Relaxed surfaces of O25Ba9Zr8Pb16S14Se2 (I4/mmm)

Miller indices refer to the conventional cell with roughly a = 4.2 Å, c = 168.6 Å. A slab's termination, or an adsorbate's site, needn't be the most stable one. Unless it was free, the lattice is the bulk crystal's, which may come from another functional.

A (001) slab (9 Ba, 25 O, 16 Pb, 14 S, 2 Se and 8 Zr atoms), relaxed in r2SCAN with the first 66 atoms held:
74
Lattice="4.2197 0 0 0 4.2197 0 0 0 97.0641" pbc="T T F"
S 0 0 13.89
Pb 2.11 2.11 13.901
Pb 0 0 16.885
S 2.11 2.11 16.897
S 0 0 19.862
Pb 2.11 2.11 19.883
Pb 0 0 22.839
S 2.11 2.11 22.886
Se 0 0 25.902
Pb 2.11 2.11 25.909
Pb 0 0 29.003
S 2.11 2.11 28.985
S 0 0 31.927
Pb 2.11 2.11 31.946
Pb 0 0 34.946
S 2.11 2.11 35.023
S 0 0 37.849
Pb 2.11 2.11 38.007
O 2.11 2.11 40.735
Ba 0 0 40.923
O 2.11 0 42.847
O 0 2.11 42.847
Zr 2.11 2.11 42.81
O 2.11 2.11 44.941
Ba 0 0 44.97
O 2.11 0 47.04
O 0 2.11 47.04
Zr 2.11 2.11 47.035
Ba 0 0 49.143
O 2.11 2.11 49.139
O 2.11 0 51.237
O 0 2.11 51.237
Zr 2.11 2.11 51.236
Ba 0 0 53.336
O 2.11 2.11 53.336
O 2.11 0 55.434
O 0 2.11 55.434
Zr 2.11 2.11 55.434
Ba 0 0 57.533
O 2.11 2.11 57.533
O 2.11 0 59.632
O 0 2.11 59.632
Zr 2.11 2.11 59.632
Ba 0 0 61.73
O 2.11 2.11 61.73
O 2.11 0 63.829
O 0 2.11 63.829
Zr 2.11 2.11 63.83
Ba 0 0 65.923
O 2.11 2.11 65.927
O 2.11 0 68.026
O 0 2.11 68.026
Zr 2.11 2.11 68.031
Ba 0 0 70.096
O 2.11 2.11 70.124
O 2.11 0 72.219
O 0 2.11 72.219
Zr 2.11 2.11 72.256
Ba 0 0 74.143
O 2.11 2.11 74.331
Pb 2.11 2.11 77.059
S 0 0 77.216
S 2.11 2.11 80.043
Pb 0 0 80.12
S 0 0 83.139
Pb 2.11 2.11 83.12
S 0 0 7.999
Pb 2.11 2.11 7.961
S 2.11 2.11 10.732
Pb 0 0 10.776
Pb 0 0 86.173
S 2.11 2.11 86.193
Pb 2.11 2.11 89.023
Se 0 0 89.121

A (001) slab (9 Ba, 25 O, 16 Pb, 14 S, 2 Se and 8 Zr atoms), relaxed in r2SCAN:
74
Lattice="4.2197 0 0 0 4.2197 0 0 0 97.0957" pbc="T T F"
Pb 0 0 7.915
S 2.11 2.11 7.998
S 0 0 10.659
Pb 2.11 2.11 10.753
Pb 0 0 13.869
S 2.11 2.11 13.98
Se 0 0 16.836
Pb 2.11 2.11 16.87
Pb 0 0 20.03
S 2.11 2.11 20.043
S 0 0 22.91
Pb 2.11 2.11 22.947
Pb 0 0 25.973
S 2.11 2.11 26.063
S 0 0 28.858
Pb 2.11 2.11 29.02
O 2.11 2.11 31.756
Ba 0 0 31.941
Zr 2.11 2.11 33.829
O 2.11 0 33.865
O 0 2.11 33.865
Ba 0 0 35.988
O 2.11 2.11 35.96
O 2.11 0 38.058
O 0 2.11 38.058
Zr 2.11 2.11 38.053
Ba 0 0 40.16
O 2.11 2.11 40.156
O 2.11 0 42.254
O 0 2.11 42.254
Zr 2.11 2.11 42.253
Ba 0 0 44.353
O 2.11 2.11 44.352
O 2.11 0 46.45
O 0 2.11 46.45
Zr 2.11 2.11 46.45
Ba 0 0 48.548
O 2.11 2.11 48.548
O 2.11 0 50.646
O 0 2.11 50.646
Zr 2.11 2.11 50.646
Ba 0 0 52.743
O 2.11 2.11 52.744
O 2.11 0 54.842
O 0 2.11 54.842
Zr 2.11 2.11 54.843
Ba 0 0 56.935
O 2.11 2.11 56.94
O 2.11 0 59.038
O 0 2.11 59.038
Zr 2.11 2.11 59.043
Ba 0 0 61.108
O 2.11 2.11 61.135
O 2.11 0 63.231
O 0 2.11 63.231
Zr 2.11 2.11 63.267
Ba 0 0 65.155
O 2.11 2.11 65.339
Pb 2.11 2.11 68.076
S 0 0 68.238
S 2.11 2.11 71.032
Pb 0 0 71.123
Pb 2.11 2.11 74.149
S 0 0 74.185
Pb 0 0 77.065
S 2.11 2.11 77.053
Pb 2.11 2.11 80.225
Se 0 0 80.26
S 2.11 2.11 83.116
Pb 0 0 83.226
Pb 2.11 2.11 86.343
S 0 0 86.437
S 2.11 2.11 89.098
Pb 0 0 89.181
